Relaxed point defects in MoPo2O7 (P21/c)

Each is one defect in a periodic cell, named by the atoms that it adds and removes. Nearby atoms may have rearranged, and its site needn't be the most stable one. Unless it was free, the lattice is the bulk crystal's, which may come from another functional.

One interstitial K atom (KMo12O84Po24, charge +1), loosely relaxed in r2SCAN:
121
Lattice="-4.1228 -9.1049 -0.0941 -8.2456 9.1049 -0.1883 1.1987 0 -15.524" pbc="T T T"
O -7.03 -0.941 -14.947
O -7.003 8.193 -14.941
O -2.917 -0.918 -14.773
O -9.137 1.053 -14.67
O -5.035 1.043 -14.563
Mo -6.755 1.09 -14.581
O -7.147 2.822 -14.613
Mo -2.612 -7.983 -14.473
O -2.981 -6.251 -14.509
Mo -2.633 1.13 -14.455
O -0.905 1.075 -14.468
O -3.048 2.846 -14.508
Po -5.509 -2.647 -14.032
Po -5.471 6.476 -14.016
Po -1.47 -2.443 -13.751
O -7.452 -3.308 -13.603
O -7.441 5.834 -13.629
O -3.357 -3.229 -13.42
O -5.381 -4.532 -13.065
O -5.39 4.594 -13.049
O -1.265 -4.445 -12.948
O -7.173 0.778 -12.807
O -3.038 -8.303 -12.694
O -3.024 0.819 -12.671
O -9.529 -1.546 -12.48
O -5.445 -1.556 -12.402
Po -7.633 4.035 -12.4
Po -3.512 -5.111 -12.321
Po -3.516 3.989 -12.341
O -1.273 -1.494 -12.089
Po -7.117 -0.555 -11.194
O -9.329 3.016 -11.217
Po -7.117 8.582 -11.167
O -5.18 -6.106 -11.115
O -5.233 3.013 -11.118
Po -3.027 -0.474 -10.992
O -7.553 -3.758 -10.858
O -7.55 5.405 -10.859
O -3.418 -3.746 -10.748
O -9.353 0.037 -10.558
O -5.239 0.053 -10.459
O -1.12 0.057 -10.252
O -7.292 1.273 -10.051
O -3.154 -7.819 -9.922
O -3.181 1.322 -9.895
Po -9.247 1.909 -9.594
Po -5.11 -7.162 -9.46
Po -5.167 1.933 -9.485
Mo -7.952 -3.447 -9.072
Mo -7.958 5.675 -9.06
O -5.549 -3.517 -8.985
Mo -3.83 -3.437 -8.975
O -7.541 -1.724 -9.045
O -5.554 5.609 -8.97
O -7.545 7.393 -9.006
O -1.434 -3.478 -8.88
O -3.452 -1.701 -8.921
O -7.653 3.63 -8.765
O -3.514 -5.467 -8.652
O -3.558 3.618 -8.638
O -7.624 -3.627 -7.159
O -7.668 5.465 -7.148
O -3.532 -3.622 -7.05
O -7.726 1.692 -6.918
Mo -7.351 3.427 -6.851
O -9.744 3.489 -6.918
O -3.634 -7.377 -6.806
O -5.632 -5.612 -6.828
O -5.633 3.507 -6.833
Mo -3.221 -5.656 -6.741
O -3.642 1.711 -6.744
Mo -3.232 3.436 -6.726
Po -6.081 7.166 -6.351
Po -6.021 -1.95 -6.319
Po -1.944 -1.903 -6.212
O -8.004 -1.323 -5.915
O -8.036 7.835 -5.898
O -3.9 -1.274 -5.75
O -10.062 -0.052 -5.578
O -5.95 -0.059 -5.35
O -1.843 -0.029 -5.243
O -7.751 3.686 -5.057
O -3.644 -5.379 -4.947
O -3.635 3.746 -4.942
Po -8.145 0.476 -4.835
Po -4.067 -8.549 -4.671
O -5.959 -3.021 -4.68
O -6.015 6.108 -4.692
O -1.86 -3.001 -4.586
Po -4.067 0.541 -4.604
O -9.95 1.474 -3.749
Po -7.68 -4.006 -3.452
Po -7.677 5.074 -3.516
Po -3.557 -4.02 -3.391
O -5.768 1.53 -3.392
O -1.644 1.569 -3.312
O -8.108 -0.791 -3.141
O -8.107 8.37 -3.131
O -3.982 -0.808 -2.991
O -9.926 4.4 -2.929
O -5.815 4.484 -2.781
O -5.796 -4.576 -2.728
O -7.892 3.259 -2.287
O -3.738 -5.815 -2.18
O -3.742 3.298 -2.187
Po -9.85 2.407 -2.08
Po -5.705 -6.458 -1.769
Po -5.71 2.632 -1.772
Mo -8.516 -1.107 -1.36
O -10.236 -0.987 -1.369
O -8.047 6.322 -1.359
O -8.162 -2.839 -1.317
Mo -8.483 8.054 -1.347
O -6.095 -1.117 -1.227
Mo -4.374 -1.116 -1.212
O -3.902 -2.829 -1.131
O -1.96 -1.033 -1.13
O -8.221 0.922 -1.009
O -4.094 -8.141 -0.89
O -4.133 0.914 -0.858
K -9.685 4.726 -0.289

One interstitial K atom (KMo12O84Po24, charge -1), loosely relaxed in r2SCAN:
121
Lattice="-4.1228 -9.1049 -0.0941 -8.2456 9.1049 -0.1883 1.1987 0 -15.524" pbc="T T T"
O -8.758 1.371 -15.047
O -7.118 -1.02 -14.944
O -2.775 -0.923 -14.877
O -6.893 8.502 -14.852
O -2.954 -6.17 -14.812
Mo -10.472 1.306 -14.772
O -1.215 1.509 -14.788
Mo -6.654 1.08 -14.621
Mo -2.917 1.221 -14.572
O -6.637 2.816 -14.62
O -4.988 0.631 -14.456
O -3.563 2.873 -14.54
Po -5.545 -2.751 -14.077
Po -1.443 -2.777 -14.012
Po -5.48 6.469 -14.035
O -3.38 -3.475 -13.732
O -7.489 -3.421 -13.695
O -7.463 5.904 -13.551
O -5.427 -4.638 -13.056
O -1.238 -4.627 -13.024
O -10.587 1.331 -13.037
O -5.442 4.682 -12.915
O -7.244 0.812 -12.849
O -2.994 0.831 -12.763
K -0.497 0.375 -12.707
Po -3.483 -5.239 -12.482
O -9.318 -1.593 -12.491
O -5.427 -1.676 -12.446
O -1.564 -1.853 -12.304
Po -3.583 3.954 -12.341
Po -7.602 4.086 -12.318
Po -7.129 -0.519 -11.262
O -4.937 -6.498 -11.217
O -5.241 3.014 -11.073
O -9.28 3.095 -11.07
Po -3.123 -0.612 -11.031
O -7.559 -3.793 -10.879
Po -6.819 8.133 -10.895
O -3.479 -3.935 -10.848
O -7.523 5.489 -10.821
O -9.178 0.086 -10.61
O -5.217 0.077 -10.569
O -1.182 -0.223 -10.227
O -7.219 1.28 -10.007
O -3.157 1.241 -9.944
O -3.067 -8.161 -9.639
Po -9.18 1.889 -9.523
Po -5.096 1.898 -9.462
Po -0.87 1.668 -9.378
O -5.579 -3.691 -9.066
Mo -3.863 -3.583 -9.071
Mo -7.931 -3.479 -9.082
O -7.483 -1.763 -9.055
O -3.571 -1.803 -9.11
Mo -8.116 5.519 -8.989
O -1.586 -3.584 -8.921
O -5.524 5.608 -8.927
O -7.62 7.243 -8.838
O -3.529 -5.582 -8.654
O -7.661 3.582 -8.642
O -3.614 3.583 -8.622
O -7.569 -3.647 -7.158
O -3.586 -3.64 -7.14
O -7.706 5.416 -7.042
O -5.64 -5.673 -6.851
O -9.79 3.5 -6.869
O -7.775 1.736 -6.777
O -3.652 -7.394 -6.682
Mo -3.264 -5.656 -6.72
O -3.681 1.696 -6.737
Mo -3.237 3.422 -6.701
Mo -7.342 3.464 -6.692
O -5.62 3.524 -6.71
Po -6.145 7.216 -6.367
Po -6.08 -1.92 -6.342
Po -1.965 -1.824 -6.275
O -8.042 -1.268 -5.934
O -8.074 7.898 -5.936
O -3.92 -1.214 -5.824
O -10.107 -0.069 -5.397
O -5.983 -0.046 -5.326
O -1.858 0.013 -5.236
O -3.699 -5.28 -4.965
O -3.577 3.742 -4.921
O -7.779 3.785 -4.922
O -5.948 -2.991 -4.711
O -1.882 -2.944 -4.678
Po -8.187 0.499 -4.717
O -6.045 6.133 -4.732
Po -4.095 -8.53 -4.605
Po -4.12 0.568 -4.606
O -9.864 1.617 -3.527
O -5.81 1.653 -3.473
Po -7.659 -3.987 -3.402
Po -3.582 -3.889 -3.417
Po -7.655 5.226 -3.447
O -1.617 1.606 -3.281
O -8.156 8.239 -3.155
O -8.043 -0.852 -3.13
O -4.047 -0.811 -3.017
O -9.911 4.621 -2.929
O -5.781 4.588 -2.791
O -5.768 -4.497 -2.683
O -3.692 -5.714 -2.267
O -7.856 3.445 -2.23
O -3.728 3.334 -2.149
Po -9.836 2.771 -1.954
Po -5.744 2.704 -1.809
Po -5.594 -6.424 -1.725
O -10.223 -0.932 -1.41
O -8.216 -2.869 -1.338
Mo -8.51 -1.111 -1.336
Mo -8.501 8.185 -1.333
O -3.798 -2.835 -1.229
O -6.094 -1.313 -1.167
Mo -4.378 -1.153 -1.211
O -4.008 -8.068 -1.06
O -1.973 -0.822 -1.11
O -8.142 6.469 -1.077
O -7.956 0.861 -1.027
O -4.435 0.919 -0.936

One interstitial K atom (KMo12O84Po24, atomic moments summing to 0.9 μB), loosely relaxed in r2SCAN:
121
Lattice="-4.1228 -9.1049 -0.0941 -8.2456 9.1049 -0.1883 1.1987 0 -15.524" pbc="T T T"
O -8.769 1.363 -15.035
O -7.137 -1.03 -14.935
O -2.783 -0.933 -14.878
O -6.914 8.454 -14.852
Mo -10.475 1.266 -14.75
O -1.25 1.51 -14.805
O -2.959 -6.214 -14.721
Mo -6.671 1.055 -14.593
Mo -2.948 1.216 -14.584
O -6.656 2.792 -14.574
O -3.59 2.868 -14.545
O -5.006 0.604 -14.426
Po -5.569 -2.739 -14.069
Po -1.44 -2.784 -14.011
Po -5.506 6.5 -13.988
O -3.392 -3.458 -13.695
O -7.503 -3.395 -13.662
O -7.483 5.844 -13.626
O -5.44 -4.631 -13.077
O -1.266 -4.624 -13.001
O -10.564 1.15 -13.008
O -5.448 4.686 -12.909
O -7.287 0.758 -12.829
O -3.022 0.824 -12.759
K -0.535 0.441 -12.726
Po -3.493 -5.21 -12.468
O -5.456 -1.678 -12.415
O -9.436 -1.59 -12.41
Po -3.583 3.95 -12.352
Po -7.594 4.066 -12.358
O -1.526 -1.816 -12.315
O -5.075 -6.413 -11.219
Po -7.155 -0.575 -11.243
Po -3.155 -0.622 -11.061
O -9.284 3.022 -11.082
O -5.256 2.989 -11.087
O -7.522 -3.821 -10.877
O -7.499 5.521 -10.915
O -3.453 -3.91 -10.847
Po -6.964 8.255 -10.795
O -5.257 0.054 -10.562
O -9.276 -0.153 -10.275
O -1.187 -0.163 -10.268
O -7.286 1.229 -10.019
O -3.194 1.211 -9.933
O -3.141 -8.036 -9.802
Po -9.188 1.887 -9.488
Po -5.128 1.893 -9.468
Po -0.977 1.756 -9.396
O -5.556 -3.698 -9.058
Mo -3.846 -3.571 -9.062
Mo -7.903 -3.509 -9.083
O -3.54 -1.796 -9.114
O -7.425 -1.807 -9.05
Mo -8.022 5.52 -9.048
O -5.501 5.581 -8.973
O -7.392 7.376 -9.003
O -1.481 -3.516 -8.935
O -3.512 -5.569 -8.673
O -7.655 3.592 -8.708
O -3.599 3.548 -8.634
O -7.566 -3.673 -7.164
O -3.55 -3.635 -7.151
O -7.648 5.478 -7.115
O -5.629 -5.694 -6.851
O -9.758 3.531 -6.903
O -7.749 1.778 -6.815
O -3.6 -7.393 -6.72
Mo -3.235 -5.655 -6.73
O -3.693 1.691 -6.735
Mo -3.228 3.41 -6.694
Mo -7.34 3.504 -6.71
O -5.622 3.552 -6.732
Po -6.09 7.247 -6.354
Po -6.06 -1.914 -6.329
Po -1.942 -1.814 -6.256
O -8.044 7.922 -5.952
O -8.023 -1.258 -5.921
O -3.906 -1.219 -5.808
O -10.081 -0.04 -5.394
O -5.969 -0.043 -5.325
O -1.844 0.022 -5.231
O -3.663 -5.292 -4.977
O -7.78 3.828 -4.955
O -3.572 3.732 -4.92
O -5.941 -2.998 -4.707
O -1.854 -2.936 -4.661
Po -8.165 0.521 -4.7
O -6.032 6.155 -4.724
Po -4.077 -8.519 -4.61
Po -4.112 0.568 -4.592
O -9.843 1.617 -3.516
O -5.814 1.653 -3.476
Po -7.654 -3.989 -3.403
Po -3.57 -3.9 -3.408
Po -7.648 5.245 -3.439
O -1.611 1.601 -3.272
O -8.144 8.262 -3.158
O -8.034 -0.829 -3.124
O -4.057 -0.815 -3.008
O -9.901 4.62 -2.921
O -5.773 4.583 -2.808
O -5.761 -4.506 -2.687
O -3.682 -5.724 -2.257
O -7.847 3.444 -2.247
O -3.722 3.328 -2.148
Po -9.821 2.772 -1.943
Po -5.748 2.709 -1.814
Po -5.601 -6.42 -1.728
O -10.223 -0.928 -1.413
O -8.223 -2.868 -1.344
Mo -8.513 -1.111 -1.334
Mo -8.502 8.173 -1.339
O -3.806 -2.854 -1.234
O -6.102 -1.331 -1.156
Mo -4.387 -1.172 -1.207
O -1.974 -0.843 -1.118
O -8.13 6.456 -1.119
O -4.005 -8.081 -1.012
O -7.959 0.862 -1.001
O -4.47 0.908 -0.932
